Relaxed structures from a DFT study of an adatom of In on free-standing monolayer InSe

They can include metastable forms and reference structures, such as a clean host or a free molecule. Learned potentials proposed many of the starting structures, and made any amorphous part.

A slab (In73Se72, charge +1), relaxed in r2SCAN+rVV10:
145
Lattice="24.0428 0 0 -12.0214 20.8217 0 0 0 21" pbc="T T F"
Se 4.023 2.323 6.835
Se 20.023 2.322 6.832
Se 0.002 2.365 6.769
Se 12.022 16.179 6.833
Se -9.973 19.641 6.771
Se 9.975 19.64 6.767
Se 8.022 2.315 6.866
Se 12.022 2.313 6.87
Se 16.023 2.315 6.864
Se -2.007 5.8 6.851
Se 2.01 5.801 6.852
Se 6.016 5.79 6.866
Se 10.02 5.785 6.871
Se 14.024 5.785 6.87
Se 18.029 5.789 6.864
Se -4.007 9.259 6.867
Se 0.001 9.262 6.862
Se 4.009 9.259 6.868
Se 8.015 9.255 6.871
Se 12.022 9.253 6.87
Se 16.03 9.255 6.87
Se -6.006 12.722 6.867
Se -2.001 12.726 6.868
Se 2.003 12.725 6.868
Se 6.009 12.722 6.868
Se 10.016 12.719 6.865
Se 14.028 12.719 6.865
Se -8.002 16.183 6.852
Se -4 16.191 6.862
Se 0.001 16.194 6.868
Se 4.001 16.191 6.862
Se 8.004 16.183 6.852
Se -5.993 19.662 6.852
Se -1.998 19.664 6.868
Se 2.001 19.664 6.867
Se 5.996 19.661 6.851
In 0 0.001 7.894
In 4.018 0.003 8.083
In 8.027 0.003 8.14
In 12.023 0.001 8.147
In 16.019 0.003 8.138
In 20.029 0.002 8.081
In -2.009 3.477 8.081
In 2.011 3.478 8.082
In 6.024 3.478 8.133
In 10.024 3.474 8.146
In 14.021 3.474 8.145
In 18.022 3.477 8.13
In -4.014 6.949 8.138
In 4.016 6.95 8.14
In 8.021 6.944 8.146
In 12.023 6.941 8.149
In 16.024 6.944 8.145
In 0.001 6.952 8.127
In -6.011 10.411 8.146
In -2.003 10.415 8.143
In 2.005 10.415 8.144
In 6.013 10.411 8.147
In 10.019 10.405 8.146
In 14.025 10.405 8.145
In -8.01 13.871 8.138
In -4.003 13.88 8.143
In 0.001 13.882 8.145
In 4.005 13.879 8.144
In 8.012 13.871 8.139
In 12.022 13.868 8.131
In -10.015 17.343 8.082
In -6 17.347 8.127
In 6.002 17.346 8.127
In 10.016 17.344 8.082
In -1.999 17.35 8.144
In 2.001 17.35 8.143
In -0.002 0 10.655
In 4.057 0.036 10.871
In 8.027 0.004 10.926
In 12.023 0.001 10.933
In 16.019 0.004 10.924
In 19.99 0.034 10.87
In 2.059 3.495 10.871
In 6.039 3.487 10.92
In 10.026 3.475 10.932
In 14.019 3.475 10.931
In 18.007 3.486 10.917
In 21.985 3.495 10.87
In 0.001 6.947 10.911
In 4.016 6.949 10.926
In 8.022 6.946 10.933
In 12.023 6.941 10.935
In 16.023 6.945 10.931
In 20.028 6.949 10.924
In -6.01 10.411 10.932
In -2.002 10.413 10.929
In 2.004 10.413 10.929
In 6.013 10.411 10.933
In 10.019 10.404 10.932
In 14.026 10.403 10.932
In -4.004 13.881 10.929
In 0.001 13.882 10.931
In 4.006 13.881 10.929
In 8.013 13.872 10.925
In 12.022 13.851 10.919
In 16.032 13.87 10.924
In -6.004 17.349 10.911
In 6.006 17.349 10.911
In 10.025 17.294 10.871
In 14.019 17.291 10.871
In -2.001 17.351 10.929
In 2.003 17.351 10.929
Se 0.001 2.259 12.074
Se -10.064 19.692 12.072
Se 10.067 19.693 12.077
Se 4.012 2.316 12.185
Se 8.017 2.314 12.206
Se 12.023 2.313 12.212
Se 16.029 2.314 12.205
Se 20.033 2.315 12.183
Se -1.999 5.769 12.185
Se 1.999 5.768 12.187
Se 6.012 5.786 12.206
Se 10.019 5.784 12.212
Se 14.027 5.784 12.211
Se 18.033 5.785 12.204
Se 0.001 9.246 12.202
Se -4.004 9.253 12.207
Se 4.006 9.253 12.208
Se 8.015 9.255 12.212
Se 12.023 9.255 12.212
Se 16.031 9.255 12.211
Se -6.01 12.728 12.208
Se -2.003 12.725 12.208
Se 2.005 12.725 12.208
Se 6.012 12.729 12.208
Se 10.018 12.724 12.206
Se 14.027 12.724 12.205
Se -8.025 16.206 12.185
Se -4.014 16.199 12.202
Se 0.001 16.196 12.208
Se 4.015 16.199 12.203
Se 8.027 16.208 12.186
Se 12.022 16.191 12.185
Se -6.025 19.669 12.186
Se -2.005 19.664 12.208
Se 2.008 19.665 12.208
Se 6.028 19.669 12.185
In 0.012 0.003 14.233

A slab (In73Se72, charge +1), relaxed in r2SCAN+rVV10:
145
Lattice="24.0428 0 0 -12.0214 20.8217 0 0 0 21" pbc="T T F"
Se -0.001 2.346 6.822
Se -7.986 16.177 6.823
Se 7.984 16.177 6.823
Se 12.021 16.176 6.803
Se -10.003 19.673 6.802
Se 10.002 19.673 6.803
Se 4.013 2.322 6.863
Se 8.018 2.315 6.873
Se 12.021 2.313 6.877
Se 16.025 2.315 6.874
Se 20.029 2.322 6.864
Se -2.006 5.793 6.866
Se 2.005 5.793 6.865
Se 6.012 5.785 6.873
Se 10.018 5.783 6.877
Se 14.024 5.783 6.877
Se 18.03 5.785 6.874
Se 12.021 9.249 6.874
Se -4.007 9.254 6.872
Se -0.001 9.257 6.87
Se 4.006 9.254 6.872
Se 8.013 9.251 6.874
Se 16.029 9.251 6.874
Se -6.004 12.717 6.866
Se -2.001 12.722 6.87
Se 2 12.722 6.87
Se 6.003 12.717 6.866
Se 10.012 12.714 6.865
Se 14.03 12.713 6.864
Se -3.998 16.191 6.865
Se 0 16.193 6.872
Se 3.997 16.191 6.866
Se -6 19.665 6.863
Se -2.001 19.664 6.873
Se 2 19.664 6.874
Se 5.999 19.664 6.864
In 0 0.016 8.03
In -10.004 17.343 8.03
In 10.002 17.342 8.029
In 4.01 0.001 8.102
In 8.025 0.005 8.147
In 16.017 0.004 8.148
In 20.031 0.002 8.103
In -2.005 3.481 8.126
In 2.004 3.482 8.126
In 6.02 3.476 8.147
In 18.022 3.477 8.148
In -4.01 6.944 8.148
In 0 6.947 8.143
In 4.009 6.944 8.148
In -6.009 10.406 8.148
In -2.003 10.411 8.148
In 2.002 10.411 8.148
In 6.008 10.405 8.149
In 10.016 10.398 8.148
In 14.026 10.398 8.148
In -8.005 13.874 8.126
In -4.001 13.877 8.143
In -0.001 13.879 8.148
In 4 13.877 8.144
In 8.004 13.874 8.127
In 12.021 13.876 8.103
In -6 17.346 8.126
In 6 17.345 8.127
In -1.999 17.351 8.148
In 1.998 17.351 8.149
In 12.021 0.002 8.152
In 10.021 3.472 8.153
In 14.021 3.472 8.154
In 8.016 6.939 8.152
In 12.021 6.936 8.154
In 16.026 6.939 8.152
In 0.001 0.054 10.806
In -9.97 17.324 10.806
In 9.969 17.323 10.805
In 4.077 0.04 10.894
In 8.032 0.006 10.933
In 12.021 0.002 10.938
In 16.01 0.006 10.934
In 19.965 0.041 10.894
In -2.009 3.482 10.912
In 2.008 3.482 10.912
In 6.025 3.482 10.933
In 10.022 3.472 10.939
In 14.02 3.472 10.94
In 18.017 3.482 10.934
In -4.009 6.943 10.934
In 0 6.945 10.928
In 4.008 6.943 10.933
In 8.016 6.938 10.938
In 12.021 6.935 10.94
In 16.026 6.939 10.938
In -6.009 10.407 10.934
In -2.003 10.411 10.934
In 2.002 10.411 10.934
In 6.008 10.406 10.934
In 10.014 10.391 10.934
In 14.028 10.391 10.934
In 12.021 13.798 10.894
In -8.006 13.87 10.913
In -4.003 13.878 10.928
In -0.001 13.879 10.934
In 4.002 13.878 10.929
In 8.005 13.87 10.914
In -5.998 17.349 10.912
In 5.997 17.349 10.913
In -2 17.351 10.934
In 1.999 17.351 10.934
Se 12.021 16.217 12.101
Se -10.038 19.653 12.105
Se 10.037 19.653 12.101
Se 0 2.293 12.176
Se 4.003 2.315 12.2
Se 8.014 2.313 12.215
Se 12.021 2.312 12.218
Se 16.028 2.313 12.216
Se 20.039 2.315 12.201
Se -2.002 5.777 12.204
Se 2.001 5.777 12.204
Se 6.008 5.785 12.215
Se 10.017 5.783 12.218
Se 14.025 5.783 12.218
Se 18.033 5.785 12.216
Se -4.007 9.254 12.213
Se -0.001 9.252 12.211
Se 4.006 9.254 12.213
Se 8.011 9.253 12.216
Se 12.021 9.253 12.216
Se 16.031 9.254 12.216
Se -6.015 12.729 12.205
Se -2.006 12.724 12.211
Se 2.004 12.724 12.211
Se 6.014 12.728 12.205
Se 10.014 12.725 12.201
Se 14.028 12.725 12.201
Se -8.032 16.204 12.177
Se -4.014 16.195 12.204
Se -0.001 16.193 12.213
Se 4.013 16.195 12.205
Se 8.03 16.203 12.178
Se -6.011 19.66 12.2
Se -2.003 19.662 12.215
Se 2.002 19.662 12.216
Se 6.01 19.66 12.201
In 12.023 18.509 14.198

A slab (In73Se72, net moment 1 μB), relaxed in r2SCAN+rVV10:
145
Lattice="24.0428 0 0 -12.0214 20.8217 0 0 0 21" pbc="T T F"
Se 0.017 2.323 6.824
Se 20.02 2.322 6.826
Se -2.002 5.821 6.846
Se -9.984 19.644 6.841
Se 5.98 19.645 6.847
Se 10.018 19.643 6.825
Se 4.023 2.312 6.886
Se 8.02 2.312 6.897
Se 12.021 2.312 6.899
Se 16.016 2.312 6.89
Se 2.011 5.797 6.887
Se 6.016 5.786 6.899
Se 10.02 5.784 6.903
Se 14.023 5.785 6.902
Se 18.027 5.795 6.891
Se -4.008 9.265 6.894
Se 0.004 9.265 6.893
Se 4.01 9.257 6.9
Se 8.017 9.254 6.904
Se 12.023 9.253 6.905
Se 16.029 9.256 6.902
Se -6.008 12.723 6.9
Se -2.002 12.727 6.897
Se 2.004 12.724 6.9
Se 6.011 12.721 6.902
Se 10.019 12.719 6.903
Se 14.028 12.72 6.901
Se -8.004 16.184 6.891
Se -4.001 16.19 6.895
Se -0.001 16.191 6.896
Se 4 16.185 6.894
Se 8.008 16.181 6.89
Se 12.03 16.181 6.89
Se -5.997 19.659 6.889
Se -2.001 19.662 6.897
Se 1.994 19.66 6.892
In -2.003 3.487 8.048
In -12.004 20.811 8.045
In 8 20.812 8.05
In 2.011 3.473 8.124
In 18.029 3.472 8.129
In 10.019 17.343 8.128
In -8.002 20.814 8.148
In 8.021 -0.001 8.172
In 12.018 -0.001 8.174
In 6.024 3.473 8.171
In 10.019 3.471 8.177
In 14.015 3.474 8.175
In 4.018 6.947 8.173
In 8.019 6.942 8.179
In 12.019 6.942 8.18
In 16.02 6.947 8.176
In -4.006 6.952 8.154
In 0.002 6.952 8.152
In -6.012 10.414 8.177
In -2.002 10.418 8.171
In 2.008 10.415 8.176
In 6.014 10.409 8.18
In 10.019 10.406 8.181
In 14.025 10.409 8.181
In -8.01 13.875 8.176
In -4.004 13.88 8.175
In 0.001 13.88 8.176
In 4.006 13.875 8.177
In 8.014 13.868 8.177
In 12.025 13.868 8.176
In -10.005 17.344 8.151
In -6.002 17.346 8.168
In -2.002 17.349 8.174
In 1.999 17.346 8.17
In 6.002 17.343 8.154
In 3.997 20.815 8.153
In -2.001 3.528 10.827
In -11.965 20.789 10.824
In 7.966 20.791 10.828
In 2.077 3.51 10.92
In 17.957 3.512 10.924
In -4.01 6.951 10.943
In 0.007 6.951 10.941
In -10.007 17.34 10.94
In 6.005 17.34 10.943
In 10.02 17.267 10.924
In -7.999 20.818 10.937
In 3.996 20.819 10.942
In 8.02 -0.001 10.96
In 12.019 -0.002 10.961
In 6.031 3.474 10.959
In 10.019 3.471 10.965
In 14.007 3.475 10.964
In 8.02 6.941 10.967
In 12.018 6.942 10.968
In 4.023 6.952 10.962
In 16.016 6.953 10.965
In -6.01 10.413 10.965
In -2.002 10.415 10.959
In 2.007 10.413 10.963
In 6.014 10.408 10.968
In 10.02 10.405 10.969
In 14.025 10.409 10.969
In -8.01 13.876 10.964
In -4.004 13.88 10.963
In 0 13.88 10.963
In 4.006 13.877 10.964
In 8.012 13.861 10.965
In 12.028 13.861 10.965
In -6.004 17.347 10.955
In -2.002 17.349 10.961
In 2 17.347 10.957
Se -0.02 2.298 12.122
Se 20.058 2.301 12.12
Se 10.022 19.69 12.123
Se 4.011 2.307 12.227
Se 8.018 2.309 12.242
Se 12.02 2.308 12.244
Se 16.026 2.307 12.232
Se -2.001 5.763 12.206
Se 2.003 5.786 12.229
Se 6.012 5.782 12.241
Se 10.019 5.781 12.245
Se 14.025 5.782 12.244
Se 18.036 5.787 12.232
Se -4.003 9.247 12.234
Se -0.001 9.247 12.233
Se 4.007 9.255 12.245
Se 8.015 9.252 12.246
Se 12.023 9.252 12.247
Se 16.032 9.256 12.247
Se -6.007 12.724 12.242
Se -2.002 12.722 12.24
Se 2.003 12.724 12.242
Se 6.008 12.722 12.246
Se 10.02 12.722 12.245
Se 14.031 12.723 12.247
Se -8.015 16.198 12.232
Se -4.006 16.194 12.239
Se 0.002 16.194 12.239
Se 4.011 16.199 12.234
Se 8.011 16.194 12.232
Se 12.03 16.195 12.23
Se -10.03 19.673 12.204
Se -6.014 19.664 12.229
Se -2.002 19.662 12.239
Se 2.01 19.664 12.233
Se 6.029 19.674 12.207
In 22.037 1.159 14.176

A slab (In73Se72, net moment 1 μB), relaxed in r2SCAN+rVV10:
145
Lattice="24.0428 0 0 -12.0214 20.8217 0 0 0 21" pbc="T T F"
Se 3.992 2.399 6.712
Se -5.941 19.606 6.71
Se 8.014 2.312 6.812
Se 12.028 2.311 6.833
Se 1.994 5.804 6.839
Se 6.017 5.806 6.825
Se 10.021 5.787 6.833
Se 4.006 9.264 6.842
Se 8.02 9.265 6.842
Se 2.004 12.723 6.849
Se -3.992 16.173 6.838
Se 0.011 16.186 6.842
Se 8.006 16.188 6.823
Se -9.939 19.708 6.824
Se -1.979 19.657 6.825
Se 2.018 19.661 6.843
Se 0.002 2.308 6.868
Se 16.034 2.312 6.856
Se 20.037 2.32 6.857
Se -2.006 5.779 6.862
Se 14.029 5.784 6.85
Se 18.033 5.782 6.862
Se -4.009 9.251 6.864
Se -0.005 9.257 6.852
Se 12.025 9.256 6.856
Se 16.029 9.252 6.861
Se -6.013 12.721 6.862
Se -2.002 12.715 6.852
Se 6.015 12.727 6.852
Se 10.024 12.734 6.855
Se 14.033 12.719 6.856
Se -8.016 16.195 6.866
Se 4.013 16.194 6.852
Se 12.063 16.215 6.872
Se 6.024 19.663 6.856
Se 10.059 19.688 6.872
In 20.053 0.005 8.113
In 4.169 0.09 8.063
In -1.997 3.467 8.136
In 2.035 3.478 8.095
In 5.987 3.465 8.065
In 10.011 3.464 8.096
In 14.019 3.467 8.121
In 18.031 3.471 8.136
In -4.006 6.937 8.138
In 0.001 6.946 8.13
In 4.01 6.944 8.108
In 8.016 6.942 8.111
In 12.018 6.934 8.121
In 16.027 6.937 8.134
In -6.011 10.41 8.138
In -2.002 10.41 8.135
In 2.002 10.409 8.124
In 6.012 10.407 8.12
In 10.018 10.411 8.125
In 14.027 10.406 8.135
In -8.011 13.885 8.135
In -4 13.877 8.129
In -0.001 13.878 8.124
In 4.005 13.878 8.123
In 8.014 13.885 8.122
In 12.036 13.889 8.112
In -1.998 17.349 8.108
In 6.016 17.347 8.122
In 10.015 17.348 8.065
In -9.974 17.434 8.125
In -5.986 17.371 8.093
In 2.003 17.351 8.12
In -11.926 20.815 8.126
In -4.022 20.801 8.064
In 0.004 20.819 8.111
In 4.009 20.819 8.125
In 9.959 17.316 10.835
In 19.955 0.031 10.898
In 5.978 3.437 10.853
In 2.032 3.455 10.885
In 10.004 3.46 10.88
In 14.011 3.466 10.906
In 18.021 3.475 10.922
In 22.04 3.463 10.919
In -4.007 6.937 10.923
In 0 6.934 10.914
In 4.008 6.931 10.894
In 8.002 6.922 10.896
In 12.012 6.927 10.906
In 16.023 6.935 10.919
In -6.012 10.41 10.923
In -2.004 10.409 10.919
In 1.999 10.403 10.91
In 6.005 10.397 10.905
In 10.003 10.384 10.91
In 14.025 10.395 10.922
In 12.009 13.791 10.897
In -4.011 13.882 10.913
In -0.007 13.879 10.91
In 3.996 13.873 10.908
In 8.002 13.868 10.909
In 16.024 13.881 10.917
In 5.995 17.345 10.909
In -9.987 17.415 10.912
In -6.009 17.382 10.883
In -2.01 17.355 10.894
In 1.99 17.35 10.906
In -11.947 20.814 10.913
In -8.141 20.751 10.882
In -4.053 20.807 10.852
In -0.021 20.818 10.896
In 3.978 20.819 10.911
Se 7.993 2.299 12.128
Se 11.999 16.175 12.11
Se 9.993 19.652 12.111
Se 0.013 2.305 12.175
Se 4.007 2.283 12.16
Se 12.005 2.31 12.171
Se 16.017 2.309 12.187
Se 20.029 2.313 12.205
Se -2.003 5.774 12.196
Se 2.006 5.769 12.169
Se 6.004 5.757 12.155
Se 10.009 5.768 12.171
Se 14.017 5.777 12.187
Se 18.028 5.783 12.199
Se -0.001 9.249 12.192
Se 4.004 9.244 12.18
Se 8.003 9.236 12.184
Se 12.013 9.243 12.186
Se 16.027 9.247 12.199
Se -4.009 9.251 12.197
Se -6.017 12.726 12.195
Se -2.008 12.724 12.192
Se 1.997 12.719 12.186
Se 6.004 12.716 12.182
Se 9.998 12.702 12.195
Se 14.023 12.715 12.204
Se -8.013 16.206 12.173
Se -4.018 16.202 12.168
Se -0.01 16.194 12.18
Se 3.998 16.19 12.183
Se 8.006 16.188 12.192
Se -6.04 19.678 12.157
Se -2.03 19.669 12.154
Se 1.983 19.662 12.184
Se 5.983 19.656 12.195
Se -10.21 19.55 12.46
In 11.75 18.347 14.29

A slab (In73Se72, net moment 1 μB), relaxed in r2SCAN+rVV10:
145
Lattice="24.0428 0 0 -12.0214 20.8217 0 0 0 21" pbc="T T F"
Se 0.001 2.37 6.787
Se -9.969 19.637 6.788
Se 9.971 19.638 6.788
Se 4.024 2.323 6.85
Se 8.023 2.315 6.882
Se 12.023 2.313 6.886
Se 16.023 2.315 6.883
Se 20.021 2.323 6.853
Se -2.008 5.803 6.871
Se 2.01 5.803 6.87
Se 6.016 5.79 6.881
Se 10.021 5.785 6.886
Se 14.025 5.785 6.886
Se 18.029 5.79 6.883
Se -4.007 9.259 6.886
Se 0.001 9.264 6.881
Se 4.009 9.26 6.885
Se 8.015 9.255 6.886
Se 12.023 9.253 6.886
Se 16.031 9.255 6.887
Se -6.006 12.722 6.886
Se -2.001 12.726 6.886
Se 2.003 12.726 6.886
Se 6.008 12.722 6.885
Se 10.017 12.718 6.883
Se 14.029 12.719 6.883
Se -7.999 16.181 6.871
Se -3.998 16.191 6.881
Se 0.001 16.194 6.886
Se 4 16.191 6.88
Se 8.002 16.182 6.871
Se 12.023 16.177 6.852
Se -5.991 19.66 6.87
Se -1.998 19.663 6.885
Se 2 19.664 6.885
Se 5.993 19.661 6.871
In 0.001 0.001 7.903
In 4.019 0.004 8.101
In 20.026 0.004 8.104
In -2.01 3.479 8.103
In 2.013 3.478 8.101
In 6.024 3.478 8.148
In 0.001 6.953 8.147
In -10.014 17.341 8.103
In -5.999 17.346 8.147
In 6.001 17.346 8.146
In 10.017 17.341 8.103
In 8.027 0.003 8.157
In 12.023 0.002 8.164
In 16.018 0.003 8.158
In 10.024 3.474 8.161
In 14.021 3.474 8.162
In 18.021 3.478 8.151
In -4.014 6.95 8.158
In 4.016 6.95 8.157
In 8.021 6.944 8.161
In 12.023 6.941 8.164
In 16.024 6.944 8.162
In -6.01 10.411 8.164
In -2.003 10.415 8.162
In 2.005 10.415 8.161
In 6.013 10.411 8.163
In 10.019 10.405 8.162
In 14.026 10.405 8.162
In -8.009 13.871 8.158
In -4.003 13.88 8.162
In 0.001 13.882 8.164
In 4.005 13.88 8.161
In 8.012 13.87 8.157
In 12.022 13.868 8.15
In -1.999 17.35 8.162
In 2.001 17.35 8.161
In 0 0 10.665
In 4.059 0.037 10.894
In 8.027 0.003 10.945
In 16.018 0.003 10.946
In 19.986 0.036 10.896
In 2.061 3.496 10.894
In 6.04 3.487 10.939
In 10.026 3.474 10.949
In 14.019 3.474 10.95
In 18.006 3.487 10.941
In 21.984 3.497 10.895
In -4.014 6.95 10.946
In 0.001 6.948 10.933
In 4.016 6.95 10.945
In 8.022 6.946 10.949
In -2.002 10.414 10.949
In 2.004 10.414 10.949
In 10.019 10.403 10.95
In 12.023 13.85 10.941
In -8.009 13.871 10.946
In -4.004 13.881 10.949
In 4.006 13.881 10.949
In 8.012 13.871 10.946
In -6.004 17.349 10.933
In 6.006 17.348 10.933
In 10.025 17.29 10.895
In 14.02 17.29 10.895
In -2.001 17.35 10.949
In 2.003 17.35 10.949
In 12.023 0.001 10.951
In 12.023 6.941 10.951
In 16.023 6.946 10.95
In -6.01 10.411 10.952
In 6.012 10.411 10.951
In 14.027 10.403 10.95
In 0.001 13.882 10.951
Se 0.001 2.256 12.092
Se -10.067 19.694 12.091
Se 10.068 19.694 12.094
Se 4.016 2.318 12.207
Se 8.019 2.314 12.224
Se 12.022 2.313 12.229
Se 16.026 2.314 12.226
Se 20.03 2.318 12.21
Se -1.998 5.772 12.209
Se 2.001 5.771 12.208
Se 6.013 5.787 12.224
Se 10.019 5.784 12.228
Se 14.026 5.785 12.229
Se 18.032 5.787 12.226
Se 0.001 9.248 12.223
Se -4.003 9.254 12.228
Se 4.006 9.254 12.227
Se 8.014 9.255 12.229
Se 12.023 9.254 12.229
Se 16.031 9.255 12.23
Se -6.008 12.727 12.228
Se -2.002 12.725 12.228
Se 2.005 12.725 12.227
Se 6.011 12.727 12.227
Se 10.017 12.722 12.225
Se 14.028 12.722 12.226
Se -8.022 16.205 12.209
Se -4.012 16.199 12.223
Se 0.001 16.195 12.227
Se 4.014 16.198 12.223
Se 8.024 16.205 12.209
Se 12.023 16.187 12.209
Se -6.023 19.669 12.208
Se -2.004 19.664 12.228
Se 2.006 19.663 12.228
Se 6.024 19.668 12.209
In -0.001 -0.001 14.213

A slab (In73Se72, charge +1), relaxed in HSE06:
145
Lattice="24.2335 0 0 -12.1167 20.9868 0 0 0 21" pbc="T T F"
Se 0 2.382 6.75
Se 10.054 19.796 6.749
Se 4.052 2.339 6.813
Se 8.084 2.332 6.837
Se 12.117 2.331 6.842
Se 16.15 2.332 6.838
Se 20.182 2.339 6.813
Se -2.023 5.844 6.828
Se 2.024 5.844 6.828
Se 6.062 5.835 6.837
Se 10.099 5.83 6.841
Se 14.135 5.83 6.841
Se 18.172 5.834 6.838
Se -4.039 9.331 6.841
Se 0 9.334 6.837
Se 4.04 9.331 6.841
Se 8.078 9.328 6.841
Se 12.117 9.326 6.841
Se 16.157 9.328 6.842
Se -6.055 12.823 6.841
Se -2.018 12.826 6.841
Se 2.019 12.826 6.841
Se 6.057 12.823 6.841
Se 10.095 12.82 6.838
Se 14.139 12.82 6.838
Se -8.067 16.312 6.828
Se -4.033 16.32 6.837
Se 0.001 16.322 6.841
Se 4.034 16.32 6.837
Se 8.068 16.312 6.829
Se 12.117 16.308 6.813
Se -10.054 19.796 6.751
Se -6.043 19.817 6.828
Se -2.015 19.82 6.841
Se 2.017 19.82 6.841
Se 6.044 19.818 6.829
In 0 0 7.85
In 4.049 0.002 8.041
In 20.186 0.002 8.04
In 2.027 3.505 8.04
In 22.208 3.505 8.04
In 10.095 17.48 8.04
In 14.139 17.479 8.041
In 8.089 0.003 8.091
In 12.117 0.001 8.097
In 16.145 0.003 8.091
In 6.072 3.506 8.083
In 10.103 3.501 8.095
In 14.131 3.501 8.095
In 18.162 3.505 8.083
In 0.001 7.006 8.082
In 4.047 7.004 8.091
In 8.084 6.998 8.095
In 12.117 6.996 8.097
In 16.15 6.998 8.095
In 20.187 7.004 8.091
In -6.059 10.493 8.097
In -2.02 10.497 8.095
In 2.021 10.497 8.095
In 6.06 10.493 8.097
In 10.098 10.487 8.095
In 14.136 10.487 8.095
In -4.036 13.989 8.095
In 0.001 13.991 8.096
In 4.037 13.989 8.095
In 8.076 13.98 8.091
In 12.117 13.976 8.083
In 16.159 13.98 8.091
In -6.049 17.484 8.082
In -2.016 17.488 8.095
In 2.017 17.488 8.095
In 6.05 17.484 8.082
In -0.001 0 10.623
In 4.085 0.034 10.844
In 20.15 0.033 10.844
In 2.072 3.52 10.844
In 22.163 3.52 10.844
In 10.104 17.433 10.844
In 14.13 17.433 10.844
In 8.089 0.004 10.891
In 12.117 0.001 10.897
In 16.145 0.004 10.892
In 6.088 3.514 10.885
In 10.105 3.502 10.896
In 14.129 3.502 10.896
In 18.147 3.514 10.885
In 0.001 7.001 10.88
In 4.049 7.003 10.891
In 8.086 7 10.896
In 12.117 6.996 10.897
In 16.149 7 10.896
In 20.186 7.003 10.891
In -6.059 10.493 10.897
In -2.019 10.495 10.895
In 2.02 10.495 10.895
In 6.06 10.493 10.897
In 10.098 10.485 10.896
In 14.137 10.485 10.896
In -4.037 13.99 10.895
In 0.001 13.991 10.896
In 4.038 13.99 10.895
In 8.077 13.98 10.891
In 12.117 13.958 10.885
In 16.158 13.98 10.891
In -6.053 17.486 10.88
In -2.018 17.488 10.895
In 2.019 17.488 10.895
In 6.054 17.486 10.88
Se 0 2.271 12.029
Se -10.15 19.852 12.028
Se 10.151 19.851 12.03
Se 4.046 2.336 12.131
Se 8.081 2.332 12.15
Se 20.188 2.336 12.131
Se -2.016 5.814 12.133
Se 2.017 5.815 12.133
Se 6.061 5.832 12.15
Se 18.174 5.831 12.15
Se 0.001 9.319 12.147
Se 14.138 12.823 12.15
Se -8.089 16.333 12.133
Se -4.045 16.327 12.147
Se 4.046 16.327 12.147
Se 8.09 16.333 12.134
Se 12.117 16.315 12.132
Se -6.072 19.825 12.133
Se 6.074 19.825 12.133
Se 12.117 2.331 12.154
Se 16.154 2.332 12.15
Se 10.098 5.83 12.153
Se 14.136 5.83 12.153
Se -4.037 9.325 12.152
Se 4.038 9.325 12.151
Se 8.078 9.328 12.154
Se 12.117 9.327 12.153
Se 16.157 9.328 12.154
Se -6.059 12.828 12.152
Se -2.019 12.825 12.151
Se 2.021 12.825 12.151
Se 6.06 12.828 12.152
Se 10.097 12.823 12.15
Se 0 16.324 12.151
Se -2.021 19.82 12.152
Se 2.023 19.82 12.152
In 0.002 0.001 14.251
